Relaxed point defects in TiSn7O16 (Immm)

Each is one defect in a periodic cell, named by the atoms that it adds and removes. Nearby atoms may have rearranged, and its site needn't be the most stable one. Unless it was free, the lattice is the bulk crystal's, which may come from another functional.

Mn in place of one Sn atom (MnO64Sn27Ti4, charge +3, atomic moments summing to 2.1 μB), loosely relaxed in r2SCAN:
96
Lattice="-6.7002 6.7077 0 6.7002 6.7077 0 0 0 -12.6912" pbc="T T T"
Ti -0.001 0.001 -12.675
O -1.305 3.317 -12.673
O 1.306 3.316 -12.673
Sn -3.349 3.353 -12.684
O -4.722 6.707 -12.688
O -2.009 6.706 -12.679
Ti -0.001 6.707 -12.685
O 2.008 6.707 -12.679
O 4.721 6.707 -12.688
Sn -3.349 10.059 -12.684
O -1.305 10.097 -12.673
O 1.306 10.097 -12.673
O -0.001 5.425 -11.179
O -0.001 7.988 -11.179
O 0 1.219 -11.054
Sn 0 3.339 -11.097
O -3.362 4.661 -11.087
O 3.364 4.661 -11.089
Sn -3.388 6.706 -11.113
Sn 3.388 6.706 -11.112
O -3.362 8.752 -11.087
O 3.364 8.752 -11.089
Sn 0 10.073 -11.097
O 0 12.194 -11.053
Mn -6.697 6.705 -9.578
O -1.309 3.376 -9.519
O 1.308 3.378 -9.519
Sn 3.349 3.354 -9.484
O -4.763 6.706 -9.524
O -2.084 6.706 -9.518
Sn 0.001 6.706 -9.548
O 2.083 6.706 -9.518
O 4.763 6.706 -9.526
O -1.309 10.037 -9.519
O 1.308 10.035 -9.519
Sn 3.349 10.059 -9.484
O -0.001 1.25 -8.074
O -0.001 12.162 -8.074
Sn 0.001 3.329 -7.935
O -3.363 4.635 -7.857
O 3.364 4.634 -7.856
O -0.002 5.394 -7.948
Sn -3.383 6.707 -7.928
Sn 3.384 6.707 -7.931
O -0.002 8.018 -7.948
O -3.363 8.778 -7.857
O 3.364 8.779 -7.857
Sn 0.001 10.083 -7.935
O -1.346 3.327 -6.362
O 1.347 3.327 -6.362
O -4.674 6.707 -6.351
O -2.046 6.706 -6.357
Sn 0.002 6.706 -6.354
O 2.048 6.707 -6.358
O 4.674 6.707 -6.351
Sn 6.7 6.706 -6.403
O -1.346 10.086 -6.363
O 1.347 10.085 -6.362
Ti 3.349 3.355 -6.344
Ti 3.349 10.058 -6.344
O 0 1.298 -4.777
Sn 0 3.346 -4.776
O -3.343 4.629 -4.844
O 3.341 4.629 -4.843
O 0 5.397 -4.756
Sn -3.348 6.707 -4.773
Sn 3.35 6.707 -4.774
O 0 8.016 -4.756
O -3.343 8.784 -4.844
O 3.342 8.784 -4.843
Sn 0 10.066 -4.777
O 0 12.114 -4.778
O -1.302 3.341 -3.171
O 1.303 3.342 -3.171
Sn -3.349 3.353 -3.201
O -4.654 6.707 -3.174
O -2.045 6.707 -3.174
O 2.046 6.707 -3.175
O 4.654 6.707 -3.174
Sn 6.699 6.706 -3.155
Sn -3.349 10.06 -3.201
O -1.302 10.072 -3.171
O 1.302 10.072 -3.171
Sn 0 6.707 -3.142
Sn 0 3.349 -1.57
O -3.343 4.659 -1.589
O 3.342 4.658 -1.589
Sn -3.346 6.706 -1.571
Sn 3.348 6.706 -1.571
O -3.343 8.754 -1.589
O 3.341 8.755 -1.589
Sn 0 10.065 -1.57
O 0 1.268 -1.489
O 0.001 5.425 -1.499
O 0.001 7.988 -1.499
O 0 12.146 -1.489

Mn in place of one Sn atom (MnO64Sn27Ti4, charge +1, atomic moments summing to 2.1 μB), loosely relaxed in r2SCAN:
96
Lattice="-6.7002 6.7077 0 6.7002 6.7077 0 0 0 -12.6912" pbc="T T T"
O 0.014 1.278 -11.189
O 3.351 4.598 -11.23
O 0.014 5.427 -11.189
O -0.011 7.985 -11.189
O -3.349 8.814 -11.229
O -0.011 12.135 -11.189
Sn 0.053 3.352 -11.129
O -3.348 4.668 -11.102
Sn -3.348 6.736 -11.137
Sn 3.352 6.677 -11.139
O 3.353 8.746 -11.102
Sn -0.047 10.06 -11.13
Sn -6.698 6.707 -9.555
Sn 0.003 6.706 -9.555
Sn -3.348 3.353 -9.498
O -1.288 3.353 -9.541
O 1.319 3.353 -9.521
O -4.646 6.749 -9.537
O -2.049 6.749 -9.538
O 2.055 6.664 -9.538
O 4.65 6.663 -9.538
Sn -3.348 10.06 -9.539
O -1.313 10.061 -9.521
O 1.292 10.06 -9.541
O -0.013 1.303 -7.95
O -0.013 5.402 -7.95
O 0.016 8.011 -7.951
O 0.016 12.11 -7.951
Sn -0.003 3.352 -7.922
O -3.346 4.636 -7.866
O 3.354 4.621 -7.877
Sn -3.347 6.716 -7.928
Sn 3.353 6.696 -7.926
O -3.347 8.791 -7.876
O 3.353 8.777 -7.867
Sn 0.009 10.06 -7.92
Ti -3.347 3.351 -6.347
O -1.352 3.352 -6.347
O 1.347 3.352 -6.348
Sn -6.697 6.706 -6.347
O -4.658 6.717 -6.348
O -2.037 6.718 -6.347
Sn 0.003 6.707 -6.347
O 2.041 6.695 -6.348
O 4.664 6.695 -6.347
Ti -3.348 10.06 -6.347
O -1.343 10.06 -6.347
O 1.358 10.06 -6.347
Sn -0.003 3.352 -4.773
O -3.348 4.636 -4.828
O 3.351 4.621 -4.817
Sn -3.348 6.716 -4.767
Sn 3.352 6.696 -4.768
O -3.349 8.791 -4.818
O 3.352 8.777 -4.828
Sn 0.009 10.06 -4.774
O -0.012 1.303 -4.744
O -0.012 5.402 -4.744
O 0.017 8.01 -4.744
O 0.017 12.109 -4.744
Sn -3.348 3.353 -3.196
O -1.288 3.353 -3.154
O 1.319 3.353 -3.173
O -4.646 6.749 -3.157
O -2.05 6.75 -3.156
O 2.055 6.663 -3.157
O 4.649 6.663 -3.156
Sn -3.347 10.06 -3.155
O -1.313 10.061 -3.173
O 1.292 10.06 -3.153
Sn -6.698 6.706 -3.14
Sn 0.002 6.706 -3.14
Sn 0.052 3.352 -1.566
O -3.347 4.668 -1.592
Sn -3.348 6.736 -1.557
Sn 3.352 6.677 -1.555
O 3.353 8.745 -1.593
Sn -0.048 10.06 -1.564
O 0.016 1.278 -1.506
O 3.353 4.597 -1.463
O 0.015 5.427 -1.506
O -0.009 7.985 -1.506
O -3.347 8.815 -1.464
O -0.009 12.135 -1.505
Sn -3.347 3.352 -0.002
O -1.272 3.352 -0.002
O 1.425 3.353 -0.002
Mn 3.351 3.353 0
Ti -6.699 6.706 -0.002
O -4.703 6.683 -0.002
O -1.992 6.683 -0.002
Ti 0 6.707 -0.002
O 1.996 6.73 -0.002
O 4.709 6.73 -0.002
O -1.42 10.06 -0.001
O 1.278 10.06 -0.002

Mn in place of one Sn atom (MnO64Sn27Ti4, charge -1, atomic moments summing to 3.9 μB), relaxed in r2SCAN:
96
Lattice="-6.7002 6.7077 0 6.7002 6.7077 0 0 0 -12.6912" pbc="T T T"
Ti -6.686 6.708 -12.685
O -4.69 6.708 -12.673
O -2.011 6.707 -12.674
Ti -0.014 6.708 -12.685
O 1.995 6.708 -12.688
O 4.704 6.707 -12.688
O 0.021 1.277 -11.178
O -0.021 5.43 -11.179
O -0.021 7.985 -11.179
O 0.021 12.138 -11.178
Sn 0 3.353 -11.111
O -3.351 4.657 -11.087
O 3.349 4.656 -11.1
Sn -3.35 6.707 -11.061
Sn 3.351 6.708 -11.113
O -3.351 8.758 -11.087
O 3.35 8.759 -11.101
Sn 0 10.062 -11.111
O -1.3 3.355 -9.522
O 1.299 3.353 -9.522
Sn 3.35 3.363 -9.478
Sn -6.667 6.708 -9.536
Sn -0.033 6.708 -9.537
O 2.033 6.708 -9.531
O 4.667 6.707 -9.53
O -1.3 10.06 -9.522
O 1.3 10.062 -9.522
Sn 3.35 10.052 -9.478
O -4.617 6.708 -9.431
O -2.081 6.707 -9.433
O -0.025 1.311 -7.946
Sn 0 3.353 -7.912
O 3.349 4.662 -7.874
O 0.025 5.396 -7.947
Mn -3.35 6.707 -7.925
Sn 3.35 6.707 -7.921
O 0.024 8.019 -7.946
O 3.349 8.753 -7.874
Sn 0 10.062 -7.913
O -0.025 12.104 -7.946
O -3.351 4.573 -7.838
O -3.35 8.843 -7.837
Ti -3.351 3.41 -6.388
Sn -6.668 6.707 -6.357
O -4.624 6.708 -6.438
O -2.079 6.707 -6.442
Sn -0.033 6.707 -6.358
Ti -3.35 10.004 -6.388
O -1.343 3.357 -6.342
O 1.342 3.35 -6.342
O 2.021 6.707 -6.341
O 4.678 6.707 -6.341
O -1.343 10.058 -6.342
O 1.342 10.065 -6.342
Sn -0.001 3.353 -4.779
O -3.35 4.634 -4.83
O 3.35 4.647 -4.825
O -0.03 5.405 -4.751
Sn -3.352 6.707 -4.827
Sn 3.35 6.707 -4.774
O -0.03 8.01 -4.751
O -3.35 8.781 -4.83
O 3.35 8.768 -4.825
Sn 0 10.062 -4.779
O 0.027 1.302 -4.75
O 0.027 12.113 -4.75
O -1.299 3.343 -3.17
O 1.298 3.364 -3.171
Sn 3.35 3.372 -3.22
O -4.645 6.708 -3.188
O -2.057 6.708 -3.189
O 2.038 6.708 -3.162
O 4.661 6.707 -3.161
Sn 3.35 10.044 -3.22
O -1.299 10.072 -3.17
O 1.298 10.05 -3.171
Sn -6.691 6.707 -3.144
Sn -0.01 6.708 -3.144
Sn -0.001 3.354 -1.577
O -3.351 4.655 -1.606
O 3.349 4.658 -1.592
Sn -3.351 6.708 -1.573
Sn 3.35 6.708 -1.567
O -3.351 8.76 -1.606
O 3.349 8.757 -1.592
Sn 0 10.061 -1.577
O 0.014 1.278 -1.506
O -0.015 5.429 -1.507
O -0.015 7.986 -1.506
O 0.015 12.137 -1.506
O -1.31 3.347 0.001
Sn -3.351 3.363 0
O 1.309 3.36 0.001
Sn -3.351 10.052 0
O -1.31 10.068 0.001
O 1.309 10.055 0.001

Mn in place of one Sn atom (MnO64Sn27Ti4, charge -3, atomic moments summing to 1.9 μB), loosely relaxed in r2SCAN:
96
Lattice="-6.7002 6.7077 0 6.7002 6.7077 0 0 0 -12.6912" pbc="T T T"
O 1.314 3.35 -12.686
O -1.314 3.351 -12.684
O -4.704 6.706 -12.689
O -2.019 6.705 -12.68
Ti 0 6.707 -12.682
O 2.02 6.706 -12.678
O 4.704 6.706 -12.688
O -1.314 10.064 -12.685
O 1.315 10.064 -12.687
Ti -0.001 0.001 -12.543
O 0.001 5.417 -11.16
O 0.001 7.997 -11.161
O -0.001 1.266 -11.118
Sn 0.001 3.334 -11.102
O -3.36 4.656 -11.095
O 3.359 4.656 -11.094
Sn -3.397 6.707 -11.105
Sn 3.396 6.707 -11.103
O -3.359 8.757 -11.096
O 3.359 8.756 -11.095
Sn 0.001 10.081 -11.105
O -0.001 12.148 -11.115
Mn -6.7 6.706 -9.551
O -1.309 3.383 -9.517
O 1.31 3.382 -9.518
O -4.735 6.707 -9.531
O -2.066 6.707 -9.523
Sn 0 6.707 -9.545
O 2.066 6.707 -9.521
O 4.731 6.707 -9.531
O -1.307 10.029 -9.517
O 1.308 10.029 -9.518
Sn -3.35 10.06 -9.485
Sn 3.351 10.059 -9.486
O -0.002 1.264 -8.008
O -0.001 12.149 -8.011
Sn 0 3.302 -7.931
O -3.364 4.64 -7.879
O 3.366 4.64 -7.879
O 0 5.384 -7.946
Sn -3.404 6.707 -7.948
Sn 3.404 6.707 -7.947
O -0.001 8.03 -7.946
O -3.364 8.773 -7.878
O 3.367 8.773 -7.878
Sn 0 10.111 -7.928
O -1.341 3.337 -6.353
O 1.342 3.338 -6.353
Ti -3.35 3.353 -6.354
Ti 3.349 3.352 -6.354
O -2.047 6.706 -6.37
Sn 0 6.707 -6.364
O 2.046 6.706 -6.368
O -1.342 10.078 -6.352
O 1.343 10.076 -6.353
Sn 0.001 13.413 -6.394
O -4.664 6.706 -6.336
O 4.664 6.706 -6.336
O 0 1.294 -4.753
Sn 0 3.342 -4.782
O -3.34 4.641 -4.819
O 3.34 4.642 -4.818
O 0 5.4 -4.757
Sn -3.339 6.706 -4.775
Sn 3.339 6.706 -4.774
O -0.001 8.013 -4.757
O -3.339 8.772 -4.819
O 3.341 8.771 -4.819
Sn 0 10.07 -4.783
O 0 12.118 -4.753
O -1.304 3.355 -3.181
O 1.304 3.355 -3.183
O -4.646 6.707 -3.175
O -2.045 6.707 -3.167
O 2.046 6.707 -3.164
O 4.646 6.707 -3.175
Sn -3.35 10.06 -3.21
O -1.304 10.058 -3.182
O 1.305 10.056 -3.184
Sn 3.35 10.059 -3.21
Sn 0 -0.001 -3.112
Sn 0 6.707 -3.139
Sn 0 3.332 -1.577
O -3.348 4.658 -1.599
O 3.348 4.658 -1.598
Sn -3.359 6.706 -1.562
Sn 3.359 6.706 -1.56
O -3.348 8.755 -1.599
O 3.349 8.755 -1.597
Sn 0 10.082 -1.578
O 0.001 1.284 -1.516
O 0.001 5.414 -1.527
O 0 7.999 -1.526
O 0.001 12.128 -1.519
Sn -3.35 3.352 0.001
Sn 3.35 3.353 0

Mn in place of one Sn atom (MnO64Sn27Ti4, charge -2, atomic moments summing to 4.8 μB), loosely relaxed in r2SCAN:
96
Lattice="-6.7002 6.7077 0 6.7002 6.7077 0 0 0 -12.6912" pbc="T T T"
O -2.001 6.706 -12.685
Ti 0 6.705 -12.682
O 2.001 6.707 -12.686
Ti 0 13.413 -12.585
O -0.001 1.315 -11.279
O -0.001 12.095 -11.282
O 0 5.424 -11.19
O 0.001 7.988 -11.19
Sn 0 3.337 -11.12
O -3.349 4.651 -11.101
O 3.35 4.651 -11.1
Sn -3.372 6.706 -11.101
Sn 3.372 6.706 -11.102
O -3.349 8.762 -11.1
O 3.35 8.762 -11.1
Sn 0 10.073 -11.12
Mn -0.001 0 -9.543
Sn -3.35 3.354 -9.491
O -1.304 3.378 -9.522
O 1.304 3.377 -9.522
O -4.63 6.707 -9.521
O -2.022 6.707 -9.519
Sn 0 6.706 -9.549
O 2.023 6.706 -9.519
O 4.63 6.707 -9.52
O -1.304 10.036 -9.522
O 1.304 10.036 -9.522
Sn -3.35 10.06 -9.491
O 0 1.337 -7.875
Sn 0 3.323 -7.909
O -3.353 4.624 -7.853
O 3.353 4.624 -7.853
O 0.001 5.389 -7.938
Sn -3.381 6.707 -7.945
Sn 3.38 6.707 -7.944
O 0.001 8.024 -7.938
O -3.353 8.789 -7.853
O 3.353 8.79 -7.853
Sn 0 10.091 -7.909
O 0 12.077 -7.876
Sn -6.699 6.707 -6.375
O -2.041 6.707 -6.36
Sn 0 6.707 -6.351
O 2.041 6.707 -6.359
Ti -3.35 3.353 -6.35
O -1.36 3.388 -6.327
O 1.361 3.388 -6.326
Ti 3.35 3.354 -6.35
O -4.648 6.707 -6.333
O 4.649 6.706 -6.332
O -1.36 10.027 -6.327
O 1.36 10.027 -6.326
Sn 0 3.345 -4.776
O -3.355 4.635 -4.828
O 3.355 4.635 -4.827
Sn -3.344 6.707 -4.773
Sn 3.344 6.707 -4.772
O -3.355 8.778 -4.828
O 3.355 8.778 -4.827
Sn 0 10.068 -4.777
O 0 1.299 -4.738
O 0 5.405 -4.745
O 0 8.009 -4.744
O 0 12.114 -4.738
Sn -3.35 3.353 -3.21
O -1.305 3.371 -3.179
O 1.305 3.371 -3.179
Sn 3.35 3.353 -3.209
O -4.639 6.706 -3.176
O -2.045 6.706 -3.169
O 2.045 6.707 -3.169
O 4.639 6.706 -3.176
O -1.305 10.042 -3.179
O 1.305 10.042 -3.178
Sn -6.7 6.706 -3.123
Sn 0 6.706 -3.135
Sn 0.001 3.331 -1.58
O -3.354 4.655 -1.606
O 3.354 4.656 -1.606
Sn -3.354 6.706 -1.563
Sn 3.354 6.706 -1.563
O -3.354 8.757 -1.607
O 3.354 8.758 -1.606
Sn 0 10.08 -1.579
O 0 1.286 -1.537
O 0 5.422 -1.514
O 0 7.99 -1.514
O 0 12.126 -1.537
Sn -3.35 3.353 -0.004
O -1.318 3.387 -0.012
O 1.318 3.387 -0.012
O -4.679 6.707 -0.005
O 4.679 6.707 -0.006
O -1.318 10.024 -0.012
O 1.318 10.024 -0.012
Sn -3.35 10.06 -0.005

Mn in place of one Sn atom (MnO64Sn27Ti4, charge +2, atomic moments summing to 2.9 μB), loosely relaxed in r2SCAN:
96
Lattice="-6.7002 6.7077 0 6.7002 6.7077 0 0 0 -12.6912" pbc="T T T"
O 0.016 1.281 -11.192
O 3.35 4.597 -11.235
O 0.016 5.425 -11.192
O -0.015 7.988 -11.191
O -3.35 8.816 -11.235
O -0.015 12.133 -11.191
Sn 0.04 3.353 -11.12
O -3.348 4.665 -11.102
Sn -3.347 6.729 -11.137
Sn 3.353 6.684 -11.137
O 3.353 8.748 -11.102
Sn -0.033 10.06 -11.12
Sn -6.697 6.707 -9.556
Sn 0.003 6.706 -9.556
Sn -3.348 3.352 -9.497
O -1.291 3.353 -9.535
O 1.32 3.353 -9.523
O 2.054 6.662 -9.539
O 4.651 6.662 -9.539
O -4.646 6.751 -9.539
O -2.049 6.751 -9.539
Sn -3.348 10.06 -9.535
O -1.315 10.06 -9.524
O 1.296 10.06 -9.534
O -0.011 5.401 -7.95
O 0.015 8.011 -7.95
O 0.015 12.109 -7.951
O -0.011 1.304 -7.95
Sn -0.003 3.352 -7.923
O -3.345 4.636 -7.864
O 3.354 4.622 -7.875
Sn -3.348 6.715 -7.93
Sn 3.353 6.698 -7.929
O -3.346 8.791 -7.875
O 3.355 8.777 -7.865
Sn 0.008 10.06 -7.923
Ti -3.347 3.352 -6.347
O -1.353 3.352 -6.347
O 1.35 3.352 -6.348
Sn -6.697 6.706 -6.347
O -4.657 6.718 -6.347
O -2.038 6.718 -6.347
Sn 0.002 6.706 -6.347
O 2.043 6.695 -6.348
O 4.663 6.695 -6.347
Ti -3.347 10.06 -6.347
O -1.344 10.06 -6.347
O 1.358 10.06 -6.348
Sn -0.003 3.352 -4.772
O -3.35 4.636 -4.83
O 3.351 4.622 -4.819
Sn -3.348 6.715 -4.765
Sn 3.352 6.698 -4.765
O -3.349 8.791 -4.819
O 3.35 8.777 -4.83
Sn 0.008 10.06 -4.771
O -0.01 1.303 -4.744
O -0.01 5.402 -4.744
O 0.016 8.011 -4.745
O 0.016 12.109 -4.745
Sn -3.347 3.353 -3.197
O -1.291 3.353 -3.161
O 1.321 3.353 -3.17
O 2.053 6.662 -3.156
O 4.65 6.662 -3.155
O -4.647 6.751 -3.156
O -2.05 6.751 -3.155
Sn -3.347 10.06 -3.159
O -1.315 10.061 -3.171
O 1.296 10.06 -3.159
Sn -6.699 6.706 -3.138
Sn 0.002 6.707 -3.138
Sn 0.038 3.352 -1.575
O -3.348 4.665 -1.592
Sn -3.348 6.729 -1.557
Sn 3.352 6.684 -1.557
O 3.352 8.748 -1.592
Sn -0.035 10.06 -1.574
O 0.02 1.28 -1.503
O 3.354 4.597 -1.458
O 0.019 5.425 -1.503
O -0.012 7.988 -1.503
O -3.346 8.816 -1.459
O -0.012 12.132 -1.503
Sn -3.348 3.352 -0.002
O -1.269 3.353 -0.001
O 1.432 3.352 -0.002
Ti -6.698 6.706 -0.002
O -4.704 6.684 -0.001
O -1.992 6.684 -0.002
Ti 0.002 6.707 -0.002
O 1.996 6.729 -0.001
O 4.709 6.729 -0.002
Mn -3.349 10.06 -0.001
O -1.428 10.06 0
O 1.274 10.06 -0.002

Fe in place of one Sn atom (FeO64Sn27Ti4, atomic moments summing to 1.9 μB), loosely relaxed in r2SCAN:
96
Lattice="-6.7002 6.7077 0 6.7002 6.7077 0 0 0 -12.6912" pbc="T T T"
O 0.024 1.28 -11.187
O 3.352 4.593 -11.223
O 0.023 5.425 -11.187
O -0.018 7.988 -11.187
O -3.348 8.819 -11.222
O -0.018 12.133 -11.187
Sn 0.055 3.353 -11.126
O -3.348 4.668 -11.103
Sn -3.348 6.743 -11.143
Sn 3.352 6.67 -11.144
O 3.353 8.745 -11.103
Sn -0.05 10.06 -11.126
Sn -6.698 6.706 -9.558
Sn 0.002 6.706 -9.558
Sn -3.348 3.353 -9.503
O -1.288 3.352 -9.538
O 1.315 3.353 -9.516
O -4.646 6.746 -9.537
O -2.05 6.747 -9.537
O 2.055 6.666 -9.538
O 4.65 6.666 -9.538
Sn -3.347 10.06 -9.543
O -1.309 10.06 -9.516
O 1.293 10.06 -9.538
O -0.013 1.301 -7.95
O -0.013 5.404 -7.95
O 0.017 8.009 -7.95
O 0.017 12.111 -7.951
Sn -0.005 3.352 -7.921
O -3.348 4.635 -7.866
O 3.353 4.622 -7.876
Sn -3.347 6.716 -7.93
Sn 3.353 6.697 -7.93
O -3.348 8.791 -7.876
O 3.352 8.777 -7.867
Sn 0.011 10.06 -7.92
Ti -3.347 3.352 -6.347
O -1.353 3.352 -6.347
O 1.344 3.352 -6.347
Sn -6.698 6.706 -6.347
O -4.658 6.716 -6.347
O -2.037 6.716 -6.347
Sn 0.002 6.706 -6.347
O 2.042 6.696 -6.347
O 4.663 6.696 -6.347
Ti -3.348 10.06 -6.347
O -1.339 10.06 -6.347
O 1.358 10.06 -6.347
Sn -0.005 3.352 -4.774
O -3.347 4.636 -4.828
O 3.352 4.622 -4.818
Sn -3.348 6.716 -4.765
Sn 3.352 6.696 -4.765
O -3.348 8.791 -4.819
O 3.352 8.777 -4.828
Sn 0.011 10.06 -4.774
O -0.013 1.301 -4.744
O -0.013 5.404 -4.744
O 0.017 8.009 -4.744
O 0.017 12.111 -4.744
Sn -3.348 3.353 -3.192
O -1.289 3.353 -3.157
O 1.314 3.353 -3.178
O -4.646 6.746 -3.157
O -2.05 6.747 -3.157
O 2.055 6.666 -3.156
O 4.65 6.666 -3.156
Sn -3.348 10.06 -3.151
O -1.31 10.06 -3.178
O 1.293 10.06 -3.156
Sn -6.698 6.706 -3.137
Sn 0.002 6.706 -3.137
Sn 0.055 3.353 -1.569
O -3.348 4.668 -1.591
Sn -3.348 6.743 -1.552
O 3.352 8.745 -1.591
Sn -0.05 10.06 -1.567
O 0.023 1.28 -1.507
O 3.352 4.593 -1.471
O 0.023 5.425 -1.507
Sn 3.352 6.67 -1.55
O -0.018 7.988 -1.507
O -3.348 8.82 -1.472
O -0.018 12.133 -1.507
Sn -3.348 3.353 -0.002
O -1.261 3.352 -0.002
O 1.45 3.353 -0.002
Ti -6.699 6.706 -0.002
O -4.705 6.681 -0.002
O -1.989 6.681 -0.002
Ti -0.001 6.707 -0.002
O 1.993 6.733 -0.002
O 4.712 6.732 -0.002
Fe -3.348 10.06 -0.001
O -1.444 10.06 -0.002
O 1.266 10.06 -0.001

Fe in place of one Sn atom (FeO64Sn27Ti4, charge +2, atomic moments summing to 3.8 μB), relaxed in r2SCAN:
96
Lattice="-6.7002 6.7077 0 6.7002 6.7077 0 0 0 -12.6912" pbc="T T T"
O -1.311 3.342 -12.686
O 1.31 3.365 -12.686
Sn 3.35 3.362 -12.688
O -4.694 6.708 -12.667
O -2.007 6.708 -12.669
O 1.993 6.708 -12.683
O 4.707 6.708 -12.684
O -1.311 10.073 -12.686
O 1.31 10.05 -12.686
Sn 3.35 10.054 -12.688
O 0.038 1.272 -11.153
O -0.041 5.435 -11.154
O -0.041 7.98 -11.153
O 0.038 12.143 -11.153
Sn 0 3.354 -11.11
O 3.35 4.646 -11.077
O -3.35 4.682 -11.084
Sn -3.35 6.708 -11.081
Sn 3.35 6.708 -11.116
O -3.35 8.734 -11.084
O 3.35 8.77 -11.078
Sn -0.001 10.061 -11.11
O 1.306 3.334 -9.51
Sn -3.351 3.394 -9.484
O -1.307 3.373 -9.511
Sn -6.694 6.708 -9.533
Sn -0.006 6.708 -9.533
O 2.049 6.708 -9.51
O 4.65 6.708 -9.509
Sn -3.351 10.021 -9.484
O -1.307 10.043 -9.511
O 1.306 10.081 -9.511
O -4.576 6.708 -9.346
O -2.126 6.708 -9.345
O -0.026 1.309 -7.945
Sn -0.001 3.354 -7.918
O -3.349 4.772 -7.864
O 0.024 5.398 -7.945
Fe -3.351 6.703 -7.915
Sn 3.349 6.707 -7.926
O 0.024 8.017 -7.945
O -3.349 8.647 -7.861
Sn -0.001 10.061 -7.918
O -0.026 12.106 -7.945
O 3.351 4.575 -7.846
O 3.351 8.842 -7.846
O -4.581 6.707 -6.523
O -2.118 6.707 -6.521
O 1.355 3.337 -6.354
O -1.357 3.37 -6.353
Sn -6.697 6.708 -6.372
Sn -0.005 6.708 -6.372
O 2.043 6.708 -6.353
O 4.656 6.708 -6.353
O -1.356 10.045 -6.353
O 1.356 10.077 -6.354
Ti -3.351 3.356 -6.328
Ti -3.351 10.05 -6.334
O 0.05 1.297 -4.781
Sn -0.001 3.354 -4.781
O 3.349 4.609 -4.849
O -3.352 4.66 -4.844
O -0.05 5.411 -4.78
Sn -3.35 6.707 -4.804
Sn 3.349 6.704 -4.774
O -0.051 8.005 -4.781
O -3.352 8.754 -4.844
O 3.349 8.804 -4.849
Sn -0.001 10.062 -4.781
O 0.05 12.118 -4.78
O -1.303 3.34 -3.182
Sn -3.35 3.366 -3.198
O 1.301 3.368 -3.182
Sn -6.691 6.708 -3.152
O -4.646 6.707 -3.192
O -2.054 6.707 -3.192
Sn -0.01 6.708 -3.151
O 2.04 6.708 -3.187
O 4.659 6.708 -3.187
O 1.301 10.047 -3.182
Sn -3.35 10.051 -3.2
O -1.302 10.076 -3.182
Sn -0.001 3.354 -1.577
O -3.351 4.661 -1.59
O 3.349 4.662 -1.602
Sn -3.351 6.708 -1.569
Sn 3.35 6.708 -1.572
O -3.351 8.756 -1.592
O 3.349 8.754 -1.602
Sn -0.001 10.062 -1.577
O 0.014 1.276 -1.51
O -0.012 5.432 -1.509
O -0.012 7.984 -1.509
O 0.014 12.14 -1.51
Ti -6.689 6.708 -0.006
Ti -0.011 6.708 -0.006

Fe in place of one Sn atom (FeO64Sn27Ti4, charge +1, atomic moments summing to 2.9 μB), relaxed in r2SCAN:
96
Lattice="-6.7002 6.7077 0 6.7002 6.7077 0 0 0 -12.6912" pbc="T T T"
O 3.353 4.579 -11.265
O -3.347 8.833 -11.265
O 0.021 1.281 -11.191
O 0.021 5.424 -11.191
O -0.016 7.989 -11.19
O -0.016 12.132 -11.19
Sn 0.038 3.353 -11.118
O -3.348 4.657 -11.101
Sn -3.348 6.714 -11.146
Sn 3.352 6.699 -11.146
O 3.352 8.755 -11.101
Sn -0.034 10.06 -11.118
Sn -6.698 6.707 -9.558
Sn 0.002 6.706 -9.558
Sn -3.348 3.352 -9.493
O -1.286 3.353 -9.532
O 1.327 3.353 -9.529
O 2.059 6.649 -9.547
O 4.646 6.65 -9.547
O -4.642 6.763 -9.547
O -2.054 6.763 -9.547
Sn -3.347 10.06 -9.522
O -1.322 10.06 -9.529
O 1.292 10.06 -9.533
O -0.012 1.302 -7.954
O -0.012 5.403 -7.954
O 0.017 8.01 -7.954
O 0.016 12.111 -7.954
Sn -0.003 3.352 -7.917
O -3.348 4.638 -7.867
O 3.353 4.624 -7.876
Sn -3.348 6.716 -7.928
Sn 3.352 6.697 -7.929
O -3.347 8.789 -7.876
O 3.352 8.775 -7.867
Sn 0.008 10.06 -7.917
Ti -3.348 3.352 -6.347
O -1.353 3.352 -6.347
O 1.349 3.353 -6.347
Sn -6.698 6.706 -6.347
O -4.658 6.719 -6.347
O -2.037 6.719 -6.347
Sn 0.003 6.706 -6.347
O 2.042 6.694 -6.347
O 4.663 6.693 -6.347
Ti -3.347 10.06 -6.347
O -1.343 10.06 -6.347
O 1.358 10.06 -6.347
Sn -0.003 3.352 -4.777
O -3.348 4.638 -4.827
O 3.352 4.624 -4.818
Sn -3.348 6.716 -4.765
Sn 3.352 6.697 -4.766
O -3.348 8.789 -4.818
O 3.353 8.775 -4.828
Sn 0.008 10.06 -4.777
O -0.012 1.302 -4.74
O -0.012 5.403 -4.74
O 0.017 8.009 -4.74
O 0.017 12.111 -4.741
Sn -3.348 3.353 -3.202
O -1.286 3.353 -3.162
O 1.327 3.353 -3.165
Sn -3.348 10.06 -3.172
O -1.322 10.06 -3.166
O 1.292 10.06 -3.162
O 2.058 6.65 -3.147
O 4.646 6.649 -3.147
Sn -6.698 6.706 -3.136
Sn 0.002 6.706 -3.136
O -4.642 6.762 -3.147
O -2.054 6.763 -3.147
Sn 0.038 3.352 -1.576
O -3.348 4.658 -1.594
O 3.352 8.755 -1.594
Sn -0.034 10.06 -1.577
O 0.021 1.281 -1.504
O 0.02 5.424 -1.504
Sn -3.348 6.713 -1.548
Sn 3.352 6.699 -1.549
O -0.016 7.989 -1.504
O -0.016 12.132 -1.504
O 3.352 4.579 -1.429
O -3.348 8.834 -1.429
Sn -3.348 3.352 -0.002
O -1.261 3.353 -0.002
O 1.446 3.353 -0.001
Ti -6.698 6.706 -0.002
O -4.702 6.684 -0.002
O -1.993 6.684 -0.001
Ti 0.002 6.707 -0.002
O 1.998 6.729 -0.002
O 4.707 6.729 -0.002
Fe -3.348 10.06 -0.002
O -1.441 10.06 -0.002
O 1.265 10.06 -0.002
